Relaxed structures: PtTe2 on PtSTe

In the stack, the two sheets are strained by up to about 3% to share a cell.

The stack (Pt25S13Te37), relaxed in r2SCAN+rVV10:
75
Lattice="13.6314 0 0 -6.8157 11.8052 0 0 0 23.2244" pbc="T T F"
S 7.868 0.301 7.011
S 4.192 1.21 7.013
S 0.521 2.119 7.013
S 10.486 3.029 7.012
S 6.815 3.935 7.01
S 3.142 4.841 7.011
S -0.525 5.754 7.011
S 9.438 6.664 7.012
S 5.768 7.566 7.013
S 2.099 8.473 7.011
S -1.57 9.385 7.012
S -5.242 10.293 7.014
S 4.721 11.197 7.013
Pt 0 0 8.216
Pt 9.964 0.907 8.208
Pt 6.291 1.815 8.203
Pt 2.618 2.724 8.211
Pt -1.049 3.635 8.212
Pt 8.914 4.542 8.204
Pt 5.241 5.449 8.207
Pt 1.572 6.356 8.212
Pt -2.096 7.268 8.211
Pt 7.865 8.175 8.213
Pt 4.195 9.079 8.214
Pt 0.527 9.987 8.209
Pt -3.145 10.896 8.213
Te 2.1 0.603 9.642
Te 12.06 1.521 9.639
Te 8.39 2.425 9.621
Te 4.716 3.324 9.628
Te 1.047 4.239 9.644
Te -2.623 5.154 9.637
Te 7.333 6.053 9.631
Te 3.665 6.957 9.642
Te 0.003 7.87 9.644
Te -3.668 8.777 9.643
Te 6.289 9.685 9.644
Te 2.626 10.595 9.638
Te -1.04 11.498 9.633
Te 4.848 0.173 13.406
Te 11.666 0.165 13.401
Te 1.444 2.143 13.399
Te 8.26 2.133 13.417
Te -1.957 4.102 13.403
Te 4.853 4.114 13.411
Te 1.445 6.076 13.396
Te 8.271 6.072 13.408
Te -1.959 8.038 13.398
Te 4.853 8.041 13.399
Te -5.368 10.008 13.396
Te 1.439 10.002 13.402
Pt 0.31 0.17 14.815
Pt 7.124 0.168 14.822
Pt 3.716 2.138 14.82
Pt 10.536 2.136 14.821
Pt 0.311 4.105 14.819
Pt 7.126 4.107 14.824
Pt -3.096 6.072 14.82
Pt 3.717 6.075 14.82
Pt 0.309 8.039 14.819
Pt 7.125 8.041 14.817
Pt -3.099 10.006 14.817
Pt 3.717 10.007 14.818
Te 2.581 0.17 16.237
Te 9.397 0.168 16.239
Te -0.824 2.137 16.238
Te 5.988 2.138 16.238
Te 2.581 4.107 16.241
Te 9.4 4.105 16.239
Te -0.824 6.072 16.242
Te 5.989 6.075 16.239
Te -4.233 8.039 16.238
Te 2.58 8.041 16.242
Te -0.828 10.005 16.241
Te 5.989 10.008 16.236
